Relaxed structures from a DFT study of the fcc Cu(111) / 12 N atoms per nm² / fcc Cu(111) junction

They can include metastable forms and reference structures, such as a clean host or a free molecule. Learned potentials proposed many of the starting structures, and made any amorphous part.

The stack (Cu117N8), relaxed in r2SCAN under constraints:
125
Lattice="8.7588 0 0 -4.3794 7.5854 0 0 0 33" pbc="T T F"
Cu 2.92 0 6.5
Cu 7.299 0 6.5
Cu 0.73 1.264 6.5
Cu 5.109 1.264 6.5
Cu -1.46 2.528 6.5
Cu 2.92 2.528 6.5
Cu 0.73 3.793 6.5
Cu 5.109 3.793 6.5
Cu -1.46 5.057 6.5
Cu 2.92 5.057 6.5
Cu -3.65 6.321 6.5
Cu 0.73 6.321 6.5
Cu 1.46 0 8.564
Cu 5.839 0 8.564
Cu -0.73 1.264 8.564
Cu 3.65 1.264 8.564
Cu 1.46 2.528 8.564
Cu 5.839 2.528 8.564
Cu -0.73 3.793 8.564
Cu 3.65 3.793 8.564
Cu -2.92 5.057 8.564
Cu 1.46 5.057 8.564
Cu -0.73 6.321 8.564
Cu 3.65 6.321 8.564
Cu 0.007 0.001 10.635
Cu 2.201 1.257 10.611
Cu 6.581 1.272 10.611
Cu 0 2.53 10.612
Cu 4.386 2.528 10.635
Cu -2.178 3.787 10.612
Cu 2.2 3.8 10.612
Cu 0.007 5.057 10.642
Cu 4.378 5.057 10.609
Cu -2.178 6.328 10.612
Cu 2.2 6.314 10.612
Cu 0 7.585 10.612
Cu 7.359 0.001 12.668
Cu 0.71 1.217 12.671
Cu 5.09 1.313 12.67
Cu -1.45 2.531 12.713
Cu 2.98 2.528 12.668
Cu 5.088 3.745 12.668
Cu 0.71 3.839 12.68
Cu -1.403 5.057 12.679
Cu 2.926 5.057 12.714
Cu 0.711 6.276 12.68
Cu -3.671 6.37 12.668
Cu -1.45 7.584 12.713
N 5.853 0.013 13.894
N 1.474 2.517 13.894
N 5.825 5.058 13.891
Cu 0.013 2.543 15.036
Cu -2.186 3.806 15.036
Cu 2.181 3.789 15.043
Cu -2.184 6.309 15.036
Cu 2.179 6.326 15.043
Cu 0.014 7.575 15.036
Cu 2.199 1.255 15.055
Cu 6.58 1.274 15.054
Cu 4.371 5.059 15.053
N -1.434 2.57 16.196
N 2.881 5.058 16.201
N -1.434 7.545 16.196
Cu 3.654 1.234 17.381
Cu -0.725 1.297 17.381
Cu 5.875 2.543 17.388
Cu 3.629 3.812 17.39
Cu 3.629 6.304 17.391
Cu -2.884 7.572 17.388
Cu 1.447 2.563 17.463
Cu -2.878 5.058 17.465
Cu 1.447 7.553 17.463
Cu -0.699 3.835 17.578
Cu 1.415 5.058 17.578
Cu -0.699 6.281 17.578
N 0.007 0.005 18.486
N 4.386 2.526 18.485
Cu 0.727 3.809 19.65
Cu -1.435 5.058 19.65
Cu 0.727 6.307 19.65
Cu 5.14 1.202 19.703
Cu 0.76 1.329 19.703
Cu -1.447 2.543 19.696
Cu 2.859 2.539 19.704
Cu 5.156 3.848 19.7
Cu 2.912 5.058 19.697
Cu -3.602 6.268 19.7
Cu -1.447 7.574 19.696
Cu 2.859 7.577 19.704
Cu 0.003 0.001 21.775
Cu 2.192 1.268 21.762
Cu 6.571 1.264 21.762
Cu 0.002 2.543 21.755
Cu 4.383 2.531 21.775
Cu -2.175 3.799 21.753
Cu 2.183 3.802 21.755
Cu 0.003 5.059 21.759
Cu 4.39 5.059 21.761
Cu -2.175 6.318 21.753
Cu 2.183 6.315 21.755
Cu 0.002 7.574 21.755
Cu 1.459 0.002 23.816
Cu 5.838 0.002 23.816
Cu -0.731 1.266 23.816
Cu 3.649 1.266 23.816
Cu 1.459 2.531 23.816
Cu 5.838 2.531 23.816
Cu -0.731 3.795 23.816
Cu 3.649 3.795 23.816
Cu -2.921 5.059 23.816
Cu 1.459 5.059 23.816
Cu -0.731 6.323 23.816
Cu 3.649 6.323 23.816
Cu 2.919 0.002 25.881
Cu 7.298 0.002 25.881
Cu 0.729 1.266 25.881
Cu 5.108 1.266 25.881
Cu -1.461 2.531 25.881
Cu 2.919 2.531 25.881
Cu 0.729 3.795 25.881
Cu 5.108 3.795 25.881
Cu -1.461 5.059 25.881
Cu 2.919 5.059 25.881
Cu -3.65 6.323 25.881
Cu 0.729 6.323 25.881

The stack (Cu117N8), relaxed in r2SCAN under constraints:
125
Lattice="8.7588 0 0 -4.3794 7.5854 0 0 0 33" pbc="T T F"
Cu 2.92 0 6.5
Cu 7.299 0 6.5
Cu 0.73 1.264 6.5
Cu 5.109 1.264 6.5
Cu -1.46 2.528 6.5
Cu 2.92 2.528 6.5
Cu 0.73 3.793 6.5
Cu 5.109 3.793 6.5
Cu -1.46 5.057 6.5
Cu 2.92 5.057 6.5
Cu -3.65 6.321 6.5
Cu 0.73 6.321 6.5
Cu 1.46 0 8.564
Cu 5.839 0 8.564
Cu -0.73 1.264 8.564
Cu 3.65 1.264 8.564
Cu 1.46 2.528 8.564
Cu 5.839 2.528 8.564
Cu -0.73 3.793 8.564
Cu 3.65 3.793 8.564
Cu -2.92 5.057 8.564
Cu 1.46 5.057 8.564
Cu -0.73 6.321 8.564
Cu 3.65 6.321 8.564
Cu 4.382 0.013 10.608
Cu 2.207 1.268 10.61
Cu 6.586 1.262 10.61
Cu 0.002 2.517 10.608
Cu 4.389 2.54 10.63
Cu -2.186 3.796 10.63
Cu 2.187 3.802 10.608
Cu -0.006 5.058 10.631
Cu 4.388 5.058 10.631
Cu -2.186 6.319 10.63
Cu 2.187 6.313 10.609
Cu -4.369 7.576 10.63
Cu 0.712 1.186 12.673
Cu 5.091 1.345 12.672
Cu -1.459 2.54 12.673
Cu 3.004 2.548 12.673
Cu 5.128 3.814 12.738
Cu 0.681 3.856 12.674
Cu -1.479 5.058 12.737
Cu 2.939 5.058 12.672
Cu -3.63 6.302 12.738
Cu 0.682 6.261 12.675
Cu -1.459 7.576 12.672
Cu 3.004 7.569 12.673
N 5.842 0.005 13.863
N 1.463 2.527 13.863
Cu -2.209 3.836 14.808
Cu 4.437 5.059 14.809
Cu -2.209 6.281 14.808
Cu 4.404 2.565 14.929
Cu -0.032 5.059 14.926
Cu -4.355 7.553 14.929
Cu 2.196 1.238 14.978
Cu 6.576 1.294 14.978
Cu -0.022 2.542 14.973
Cu 2.218 3.811 14.969
Cu 2.218 6.306 14.969
Cu -0.022 7.576 14.973
N -1.471 2.563 16.166
N 2.961 5.059 16.161
N -1.471 7.555 16.166
Cu -0.728 1.274 17.312
Cu 3.653 1.259 17.312
Cu 5.84 2.544 17.33
Cu -0.724 3.805 17.326
Cu 3.669 3.793 17.32
Cu 1.478 5.06 17.315
Cu -0.725 6.312 17.326
Cu 3.671 6.324 17.319
Cu -2.918 7.577 17.33
N -0.002 0.011 18.464
N 4.378 2.521 18.464
N 0.021 5.059 18.466
Cu 2.924 0.002 19.643
Cu -1.455 2.533 19.643
Cu 2.926 5.06 19.643
Cu 7.263 0.003 19.72
Cu 5.137 1.23 19.715
Cu 0.758 1.304 19.715
Cu 2.884 2.532 19.72
Cu 0.758 3.758 19.717
Cu 5.137 3.832 19.708
Cu -1.493 5.06 19.711
Cu -3.622 6.288 19.708
Cu 0.758 6.362 19.717
Cu 0.005 0.003 21.804
Cu 4.381 0.004 21.757
Cu 2.196 1.264 21.757
Cu 6.576 1.272 21.757
Cu 0.002 2.532 21.757
Cu 4.384 2.533 21.804
Cu -2.183 3.793 21.754
Cu 2.197 3.8 21.758
Cu 0.004 5.06 21.805
Cu 4.382 5.06 21.754
Cu -2.183 6.328 21.755
Cu 2.197 6.321 21.758
Cu 1.458 0.004 23.823
Cu 5.838 0.004 23.823
Cu -0.731 1.268 23.823
Cu 3.648 1.268 23.823
Cu 1.458 2.533 23.823
Cu 5.838 2.533 23.823
Cu -0.731 3.797 23.823
Cu 3.648 3.797 23.823
Cu -2.921 5.061 23.823
Cu 1.458 5.061 23.823
Cu -0.731 6.325 23.823
Cu 3.648 6.325 23.823
Cu 2.918 0.004 25.887
Cu 7.298 0.004 25.887
Cu 0.728 1.268 25.887
Cu 5.108 1.268 25.887
Cu -1.461 2.533 25.887
Cu 2.918 2.533 25.887
Cu 0.728 3.797 25.887
Cu 5.108 3.797 25.887
Cu -1.461 5.061 25.887
Cu 2.918 5.061 25.887
Cu -3.651 6.325 25.887
Cu 0.728 6.325 25.887

The stack (Cu118N8), relaxed in r2SCAN under constraints:
126
Lattice="8.7588 0 0 -4.3794 7.5854 0 0 0 33" pbc="T T F"
Cu 2.92 0 6.5
Cu 7.299 0 6.5
Cu 0.73 1.264 6.5
Cu 5.109 1.264 6.5
Cu -1.46 2.528 6.5
Cu 2.92 2.528 6.5
Cu 0.73 3.793 6.5
Cu 5.109 3.793 6.5
Cu -1.46 5.057 6.5
Cu 2.92 5.057 6.5
Cu -3.65 6.321 6.5
Cu 0.73 6.321 6.5
Cu 1.46 0 8.564
Cu 5.839 0 8.564
Cu -0.73 1.264 8.564
Cu 3.65 1.264 8.564
Cu 1.46 2.528 8.564
Cu 5.839 2.528 8.564
Cu -0.73 3.793 8.564
Cu 3.65 3.793 8.564
Cu -2.92 5.057 8.564
Cu 1.46 5.057 8.564
Cu -0.73 6.321 8.564
Cu 3.65 6.321 8.564
Cu 0.007 0.001 10.628
Cu 2.202 1.255 10.604
Cu 6.582 1.274 10.604
Cu 0.003 2.537 10.614
Cu 4.386 2.529 10.629
Cu -2.173 3.793 10.615
Cu 2.193 3.801 10.615
Cu 4.377 5.057 10.604
Cu -2.173 6.322 10.615
Cu 2.193 6.313 10.615
Cu 0.003 7.578 10.614
Cu 0.007 5.058 10.654
Cu 2.924 0.009 12.699
Cu 0.704 1.22 12.659
Cu 5.084 1.31 12.659
Cu -1.456 2.521 12.699
Cu 2.981 2.536 12.659
Cu 5.094 3.741 12.659
Cu 0.704 3.852 12.723
Cu -1.389 5.058 12.722
Cu 2.938 5.058 12.7
Cu 0.704 6.264 12.723
Cu -3.665 6.375 12.658
Cu 2.981 7.58 12.659
N 5.863 0.033 13.885
N 1.484 2.498 13.885
N 5.805 5.059 13.885
Cu 2.195 1.263 15.043
Cu 6.576 1.268 15.042
Cu 0.011 2.537 15.037
Cu -2.187 3.803 15.037
Cu 2.185 3.79 15.041
Cu 4.379 5.059 15.041
Cu -2.186 6.312 15.039
Cu 2.183 6.326 15.043
Cu 0.011 7.58 15.035
Cu 0.003 5.058 15.155
N 2.919 0.008 16.19
N 7.298 2.523 16.19
N 2.935 5.058 16.194
Cu 3.655 1.234 17.395
Cu -0.725 1.297 17.395
Cu 5.872 2.545 17.4
Cu 3.627 3.81 17.403
Cu 3.628 6.307 17.402
Cu -2.887 7.572 17.4
Cu 1.448 2.558 17.47
Cu -0.694 3.849 17.502
Cu -2.886 5.059 17.472
Cu 1.399 5.059 17.5
Cu -0.694 6.268 17.502
Cu 1.448 7.559 17.469
N 0.006 0.005 18.499
N 4.385 2.527 18.499
Cu 0.725 3.813 19.625
Cu -1.434 5.059 19.625
Cu 0.725 6.305 19.625
Cu 5.14 1.2 19.704
Cu 0.76 1.333 19.704
Cu 2.854 2.54 19.704
Cu -1.442 2.555 19.673
Cu 5.157 3.852 19.7
Cu 2.897 5.059 19.674
Cu -3.602 6.266 19.701
Cu -1.442 7.563 19.673
Cu 2.855 7.578 19.704
Cu 0.001 2.546 21.745
Cu -2.174 3.802 21.744
Cu 2.18 3.804 21.745
Cu 0.002 5.06 21.739
Cu -2.174 6.318 21.744
Cu 2.18 6.316 21.745
Cu 0.001 7.573 21.745
Cu 0.003 0.002 21.769
Cu 2.193 1.265 21.753
Cu 6.573 1.269 21.753
Cu 4.382 2.532 21.769
Cu 4.384 5.06 21.752
Cu 1.458 0.003 23.806
Cu 5.837 0.003 23.806
Cu -0.732 1.268 23.806
Cu 3.648 1.268 23.806
Cu 1.458 2.532 23.806
Cu 5.838 2.532 23.806
Cu -0.732 3.796 23.806
Cu 3.648 3.796 23.806
Cu -2.921 5.06 23.806
Cu 1.458 5.06 23.806
Cu -0.732 6.325 23.806
Cu 3.648 6.325 23.806
Cu 2.918 0.003 25.87
Cu 7.297 0.003 25.87
Cu 0.728 1.268 25.87
Cu 5.108 1.268 25.87
Cu -1.462 2.532 25.87
Cu 2.918 2.532 25.87
Cu 0.728 3.796 25.87
Cu 5.108 3.796 25.87
Cu -1.462 5.06 25.87
Cu 2.918 5.06 25.87
Cu -3.651 6.325 25.87
Cu 0.728 6.325 25.87

The stack (Cu116N8), relaxed in r2SCAN under constraints:
124
Lattice="8.7588 0 0 -4.3794 7.5854 0 0 0 33" pbc="T T F"
Cu 2.92 0 6.5
Cu 7.299 0 6.5
Cu 0.73 1.264 6.5
Cu 5.109 1.264 6.5
Cu -1.46 2.528 6.5
Cu 2.92 2.528 6.5
Cu 0.73 3.793 6.5
Cu 5.109 3.793 6.5
Cu -1.46 5.057 6.5
Cu 2.92 5.057 6.5
Cu -3.65 6.321 6.5
Cu 0.73 6.321 6.5
Cu 1.46 0 8.564
Cu 5.839 0 8.564
Cu -0.73 1.264 8.564
Cu 3.65 1.264 8.564
Cu 1.46 2.528 8.564
Cu 5.839 2.528 8.564
Cu -0.73 3.793 8.564
Cu 3.65 3.793 8.564
Cu -2.92 5.057 8.564
Cu 1.46 5.057 8.564
Cu -0.73 6.321 8.564
Cu 3.65 6.321 8.564
Cu 0.001 0.008 10.635
Cu 2.199 1.256 10.614
Cu 6.579 1.273 10.614
Cu 0.002 2.532 10.616
Cu 4.381 2.521 10.635
Cu -2.177 3.786 10.603
Cu 2.201 3.798 10.616
Cu 0.018 5.057 10.644
Cu 4.377 5.057 10.6
Cu -2.177 6.329 10.603
Cu 2.201 6.317 10.616
Cu 0.002 7.582 10.616
Cu 5.084 3.74 12.643
Cu -3.675 6.376 12.643
Cu 2.933 0.001 12.708
Cu 7.353 0.004 12.683
Cu 0.71 1.218 12.68
Cu 5.089 1.312 12.68
Cu -1.447 2.529 12.708
Cu 2.974 2.526 12.683
Cu 0.718 3.833 12.699
Cu -1.391 5.058 12.653
Cu 2.922 5.058 12.705
Cu 0.718 6.282 12.699
N 5.851 0.035 13.924
N 1.472 2.495 13.924
N 5.832 5.058 13.852
Cu -2.17 3.785 14.95
Cu 4.354 5.059 14.96
Cu -2.168 6.33 14.95
Cu 2.192 1.239 15.105
Cu 6.574 1.291 15.105
Cu 0.016 2.547 15.077
Cu 2.181 3.784 15.057
Cu 2.179 6.331 15.057
Cu 0.016 7.572 15.077
N -1.449 2.643 16.226
N 2.937 5.058 16.181
N -1.449 7.473 16.226
Cu 3.649 1.235 17.378
Cu -0.73 1.296 17.378
Cu 5.874 2.574 17.406
Cu 3.601 3.81 17.394
Cu 3.602 6.307 17.393
Cu -2.885 7.543 17.407
Cu 1.441 2.551 17.453
Cu 1.403 5.058 17.536
Cu 1.441 7.566 17.453
Cu -0.705 3.84 17.613
Cu -0.705 6.276 17.614
N 4.388 2.557 18.484
N 4.388 7.56 18.484
Cu 0.719 3.815 19.643
Cu 0.72 6.302 19.643
Cu 7.225 0.002 19.695
Cu 5.118 1.202 19.697
Cu 0.738 1.33 19.697
Cu 2.845 2.531 19.695
Cu -1.465 2.552 19.694
Cu 5.143 3.845 19.726
Cu -1.443 5.059 19.682
Cu 2.908 5.059 19.681
Cu -3.616 6.272 19.727
Cu -1.465 7.566 19.694
Cu 2.17 3.804 21.746
Cu 2.17 6.315 21.747
Cu 8.743 0.009 21.78
Cu 2.177 1.268 21.759
Cu 6.557 1.266 21.759
Cu -0.011 2.544 21.753
Cu 4.363 2.525 21.78
Cu -2.189 3.8 21.758
Cu -0.001 5.06 21.77
Cu 4.375 5.059 21.765
Cu -2.189 6.32 21.758
Cu -0.011 7.575 21.753
Cu 1.446 0.003 23.816
Cu 5.825 0.003 23.816
Cu 3.636 1.268 23.816
Cu 8.015 1.268 23.816
Cu 1.446 2.532 23.816
Cu 5.825 2.532 23.816
Cu -0.744 3.796 23.816
Cu 3.636 3.796 23.816
Cu 1.446 5.06 23.816
Cu 5.825 5.06 23.816
Cu -0.744 6.324 23.816
Cu 3.636 6.324 23.816
Cu 2.906 0.003 25.881
Cu 7.285 0.003 25.881
Cu 0.716 1.268 25.881
Cu 5.096 1.268 25.881
Cu 2.906 2.532 25.881
Cu 7.285 2.532 25.881
Cu 0.716 3.796 25.881
Cu 5.096 3.796 25.881
Cu -1.474 5.06 25.881
Cu 2.906 5.06 25.881
Cu 0.716 6.324 25.881
Cu 5.096 6.324 25.881

The stack (Cu118N8), relaxed in r2SCAN under constraints:
126
Lattice="8.7588 0 0 -4.3794 7.5854 0 0 0 33" pbc="T T F"
Cu 2.92 0 6.5
Cu 7.299 0 6.5
Cu 0.73 1.264 6.5
Cu 5.109 1.264 6.5
Cu -1.46 2.528 6.5
Cu 2.92 2.528 6.5
Cu 0.73 3.793 6.5
Cu 5.109 3.793 6.5
Cu -1.46 5.057 6.5
Cu 2.92 5.057 6.5
Cu -3.65 6.321 6.5
Cu 0.73 6.321 6.5
Cu 1.46 0 8.564
Cu 5.839 0 8.564
Cu -0.73 1.264 8.564
Cu 3.65 1.264 8.564
Cu 1.46 2.528 8.564
Cu 5.839 2.528 8.564
Cu -0.73 3.793 8.564
Cu 3.65 3.793 8.564
Cu -2.92 5.057 8.564
Cu 1.46 5.057 8.564
Cu -0.73 6.321 8.564
Cu 3.65 6.321 8.564
Cu 4.382 0.014 10.608
Cu 2.212 1.266 10.609
Cu 6.591 1.264 10.609
Cu 0.003 2.516 10.608
Cu 4.394 2.542 10.624
Cu -2.184 3.797 10.637
Cu 2.19 3.805 10.608
Cu -0.006 5.058 10.625
Cu 4.392 5.057 10.638
Cu -2.184 6.318 10.637
Cu 2.19 6.31 10.608
Cu -4.365 7.573 10.625
Cu 0.716 1.182 12.661
Cu 5.096 1.349 12.661
Cu -1.459 2.549 12.686
Cu 3.013 2.549 12.662
Cu 0.683 3.858 12.663
Cu 2.954 5.058 12.686
Cu 0.683 6.259 12.664
Cu -1.459 7.567 12.686
Cu 3.013 7.567 12.663
Cu 5.135 3.817 12.753
Cu -1.476 5.058 12.752
Cu -3.624 6.299 12.753
N 5.847 0.005 13.84
N 1.467 2.528 13.84
Cu 4.405 2.558 14.909
Cu 2.223 3.808 14.948
Cu -2.211 3.85 14.872
Cu -0.019 5.059 14.907
Cu 4.457 5.059 14.875
Cu -2.211 6.267 14.873
Cu 2.224 6.309 14.948
Cu -4.353 7.559 14.908
Cu 2.199 1.238 14.954
Cu 6.578 1.293 14.956
Cu -0.015 2.543 14.952
Cu -0.015 7.574 14.953
N 2.936 0.011 16.159
N -1.444 2.522 16.159
N 2.918 5.059 16.154
Cu -0.718 1.27 17.305
Cu 3.663 1.265 17.304
Cu 5.847 2.538 17.322
Cu -0.715 3.803 17.313
Cu 3.672 3.793 17.31
Cu -2.905 5.06 17.254
Cu 1.478 5.061 17.31
Cu -0.716 6.316 17.314
Cu 3.672 6.327 17.308
Cu -2.912 7.583 17.322
N -0.012 0.036 18.461
N 4.368 2.497 18.461
N 0.053 5.06 18.461
Cu 2.934 0.013 19.645
Cu -1.446 2.522 19.645
Cu 5.148 3.847 19.646
Cu -1.506 5.06 19.648
Cu 2.916 5.06 19.645
Cu -3.61 6.273 19.646
Cu 5.15 1.235 19.715
Cu 0.77 1.299 19.714
Cu 2.887 2.543 19.718
Cu 0.752 3.752 19.715
Cu 0.752 6.368 19.716
Cu 2.887 7.578 19.718
Cu -2.182 3.795 21.734
Cu 4.384 5.061 21.733
Cu -2.182 6.327 21.734
Cu 4.383 0.008 21.752
Cu 2.201 1.266 21.752
Cu 6.58 1.271 21.753
Cu 0.004 2.529 21.752
Cu 4.392 2.544 21.785
Cu 2.195 3.802 21.752
Cu -0.007 5.061 21.784
Cu 2.195 6.32 21.753
Cu -4.367 7.578 21.785
Cu 1.458 0.005 23.81
Cu 5.837 0.005 23.81
Cu -0.732 1.269 23.81
Cu 3.647 1.269 23.81
Cu 1.458 2.534 23.81
Cu 5.837 2.534 23.81
Cu -0.732 3.798 23.81
Cu 3.647 3.798 23.81
Cu -2.922 5.062 23.81
Cu 1.458 5.062 23.81
Cu -0.732 6.326 23.81
Cu 3.647 6.326 23.81
Cu 2.917 0.005 25.874
Cu 7.297 0.005 25.874
Cu 0.728 1.269 25.874
Cu 5.107 1.269 25.874
Cu -1.462 2.534 25.874
Cu 2.917 2.534 25.874
Cu 0.728 3.798 25.874
Cu 5.107 3.798 25.874
Cu -1.462 5.062 25.874
Cu 2.917 5.062 25.874
Cu -3.652 6.326 25.874
Cu 0.728 6.326 25.874

The stack (Cu116N8), relaxed in r2SCAN under constraints:
124
Lattice="8.7588 0 0 -4.3794 7.5854 0 0 0 33" pbc="T T F"
Cu 2.92 0 6.5
Cu 7.299 0 6.5
Cu 0.73 1.264 6.5
Cu 5.109 1.264 6.5
Cu -1.46 2.528 6.5
Cu 2.92 2.528 6.5
Cu 0.73 3.793 6.5
Cu 5.109 3.793 6.5
Cu -1.46 5.057 6.5
Cu 2.92 5.057 6.5
Cu -3.65 6.321 6.5
Cu 0.73 6.321 6.5
Cu 1.46 0 8.564
Cu 5.839 0 8.564
Cu -0.73 1.264 8.564
Cu 3.65 1.264 8.564
Cu 1.46 2.528 8.564
Cu 5.839 2.528 8.564
Cu -0.73 3.793 8.564
Cu 3.65 3.793 8.564
Cu -2.92 5.057 8.564
Cu 1.46 5.057 8.564
Cu -0.73 6.321 8.564
Cu 3.65 6.321 8.564
Cu 4.387 0.005 10.596
Cu 2.201 1.268 10.595
Cu 6.584 1.274 10.615
Cu -0.004 2.534 10.608
Cu 4.392 2.541 10.645
Cu -2.181 3.793 10.625
Cu 2.199 3.805 10.617
Cu 0.004 5.051 10.64
Cu 4.384 5.058 10.622
Cu -2.179 6.327 10.612
Cu 2.206 6.314 10.609
Cu 4.381 7.58 10.635
Cu 0.693 1.218 12.636
Cu 0.721 6.263 12.643
Cu 2.936 0.011 12.654
Cu 7.344 0.001 12.69
Cu 5.091 1.324 12.664
Cu -1.457 2.547 12.717
Cu 2.986 2.536 12.665
Cu 0.718 3.827 12.698
Cu 5.106 3.777 12.736
Cu -1.39 5.079 12.708
Cu 2.943 5.059 12.719
Cu -3.659 6.39 12.699
N 1.481 2.448 13.89
N -2.873 5.154 13.885
N 1.407 7.576 13.89
Cu -0.115 7.365 14.946
Cu 2.105 1.045 14.959
Cu 6.463 1.313 15.002
Cu -0.001 2.515 15.003
Cu 2.246 3.707 15.005
Cu 4.462 5.177 15.044
Cu 2.164 6.306 15.01
Cu -2.108 3.98 15.064
N -1.483 2.579 16.121
N 2.917 5.025 16.116
N -1.526 7.378 16.108
Cu 3.586 1.138 17.232
Cu 7.982 1.262 17.288
Cu 5.827 2.491 17.316
Cu 3.592 3.751 17.319
Cu -2.96 7.472 17.255
Cu 1.416 2.487 17.372
Cu 3.571 6.258 17.36
Cu 1.387 7.5 17.37
Cu -0.728 3.781 17.523
Cu 1.381 4.995 17.459
Cu 5.826 4.989 17.457
Cu -0.751 6.208 17.451
N 4.314 2.418 18.379
N 4.349 7.568 18.406
Cu 0.675 6.243 19.546
Cu 5.088 1.142 19.623
Cu 0.712 1.278 19.632
Cu 2.814 2.477 19.621
Cu 7.259 2.489 19.615
Cu 0.687 3.755 19.563
Cu 5.092 3.772 19.612
Cu -1.486 5.003 19.581
Cu 2.864 5 19.607
Cu 5.098 6.215 19.623
Cu -1.499 7.51 19.593
Cu 2.807 7.524 19.615
Cu 2.146 1.21 21.677
Cu 6.523 1.208 21.677
Cu -0.048 2.492 21.673
Cu 4.334 2.473 21.692
Cu 2.135 3.746 21.667
Cu 6.531 3.744 21.669
Cu -0.044 5.004 21.674
Cu 4.34 5.001 21.675
Cu -2.225 6.267 21.669
Cu 2.133 6.26 21.663
Cu -0.048 7.515 21.664
Cu 4.332 7.532 21.693
Cu 3.602 1.214 23.731
Cu 7.981 1.214 23.731
Cu 1.412 2.478 23.731
Cu 5.791 2.478 23.731
Cu -0.778 3.742 23.731
Cu 3.602 3.742 23.731
Cu 1.412 5.006 23.731
Cu 5.791 5.006 23.731
Cu -0.778 6.271 23.731
Cu 3.602 6.271 23.731
Cu -2.968 7.535 23.731
Cu 1.412 7.535 23.731
Cu 0.682 1.214 25.795
Cu 5.061 1.214 25.795
Cu 2.872 2.478 25.795
Cu 7.251 2.478 25.795
Cu 0.682 3.742 25.795
Cu 5.061 3.742 25.795
Cu -1.508 5.006 25.795
Cu 2.872 5.006 25.795
Cu 0.682 6.271 25.795
Cu 5.061 6.271 25.795
Cu -1.508 7.535 25.795
Cu 2.872 7.535 25.795

The stack (Cu118N8), relaxed in r2SCAN under constraints:
126
Lattice="8.7588 0 0 -4.3794 7.5854 0 0 0 33" pbc="T T F"
Cu 2.92 0 6.5
Cu 7.299 0 6.5
Cu 0.73 1.264 6.5
Cu 5.109 1.264 6.5
Cu -1.46 2.528 6.5
Cu 2.92 2.528 6.5
Cu 0.73 3.793 6.5
Cu 5.109 3.793 6.5
Cu -1.46 5.057 6.5
Cu 2.92 5.057 6.5
Cu -3.65 6.321 6.5
Cu 0.73 6.321 6.5
Cu 1.46 0 8.564
Cu 5.839 0 8.564
Cu -0.73 1.264 8.564
Cu 3.65 1.264 8.564
Cu 1.46 2.528 8.564
Cu 5.839 2.528 8.564
Cu -0.73 3.793 8.564
Cu 3.65 3.793 8.564
Cu -2.92 5.057 8.564
Cu 1.46 5.057 8.564
Cu -0.73 6.321 8.564
Cu 3.65 6.321 8.564
Cu 4.383 0.013 10.611
Cu 2.206 1.267 10.608
Cu 6.586 1.26 10.612
Cu 0.002 2.518 10.607
Cu 4.39 2.537 10.63
Cu -2.185 3.796 10.628
Cu 2.188 3.802 10.607
Cu -0.004 5.06 10.631
Cu 4.387 5.058 10.628
Cu -2.185 6.319 10.628
Cu 2.186 6.314 10.611
Cu -4.372 7.576 10.631
Cu 0.713 1.187 12.667
Cu 5.093 1.346 12.683
Cu -1.459 2.537 12.672
Cu 3.003 2.547 12.668
Cu 5.127 3.816 12.729
Cu 0.683 3.854 12.668
Cu -1.479 5.056 12.729
Cu 2.936 5.06 12.672
Cu -3.628 6.303 12.73
Cu 0.68 6.262 12.685
Cu -1.454 7.577 12.672
Cu 3.004 7.567 12.686
N 5.841 0.005 13.867
N 1.463 2.527 13.861
Cu 6.543 3.828 14.794
Cu 4.433 5.069 14.796
Cu -2.197 6.278 14.795
Cu 4.396 2.577 14.91
Cu -0.039 5.045 14.908
Cu -4.34 7.552 14.911
Cu 2.209 1.24 14.97
Cu 6.561 1.273 15.032
Cu -0.026 2.528 14.966
Cu 2.208 3.82 14.963
Cu 2.206 6.329 15.022
Cu 0.004 7.574 15.031
N -1.471 2.584 16.161
N 2.976 5.048 16.156
N -1.491 7.546 16.162
Cu -0.723 1.274 17.315
Cu 3.649 1.263 17.317
Cu 5.836 2.537 17.345
Cu -0.728 3.799 17.321
Cu 3.669 3.801 17.314
Cu 1.476 5.056 17.322
Cu -0.72 6.311 17.34
Cu 3.667 6.332 17.332
Cu -2.912 7.575 17.326
Cu 5.845 0.003 17.468
N 0.045 0.016 18.474
N 4.349 2.562 18.475
N 0 5.015 18.477
Cu 2.914 0.001 19.665
Cu 7.257 0.003 19.69
Cu 5.138 1.225 19.686
Cu 0.75 1.31 19.738
Cu -1.452 2.541 19.665
Cu 2.882 2.522 19.743
Cu 0.766 3.761 19.741
Cu 5.143 3.828 19.728
Cu -1.495 5.068 19.73
Cu 2.931 5.053 19.665
Cu 5.13 6.284 19.727
Cu 0.76 6.367 19.688
Cu 4.382 0.004 21.761
Cu 8.753 0.002 21.808
Cu 2.194 1.263 21.775
Cu 6.576 1.271 21.762
Cu 0.002 2.534 21.775
Cu 4.39 2.524 21.808
Cu -2.181 3.794 21.771
Cu 2.199 3.799 21.776
Cu 0.009 5.071 21.809
Cu 4.383 5.059 21.77
Cu -2.185 6.329 21.77
Cu 2.197 6.322 21.762
Cu 1.459 0.005 23.832
Cu 5.838 0.005 23.832
Cu -0.731 1.269 23.832
Cu 3.648 1.269 23.832
Cu 1.459 2.533 23.832
Cu 5.838 2.533 23.832
Cu -0.731 3.797 23.832
Cu 3.648 3.797 23.832
Cu -2.921 5.061 23.832
Cu 1.459 5.061 23.832
Cu -0.731 6.326 23.832
Cu 3.648 6.326 23.832
Cu 2.918 0.005 25.897
Cu 7.298 0.005 25.897
Cu 0.729 1.269 25.897
Cu 5.108 1.269 25.897
Cu -1.461 2.533 25.897
Cu 2.918 2.533 25.897
Cu 0.729 3.797 25.897
Cu 5.108 3.797 25.897
Cu -1.461 5.061 25.897
Cu 2.918 5.061 25.897
Cu -3.651 6.326 25.897
Cu 0.729 6.326 25.897
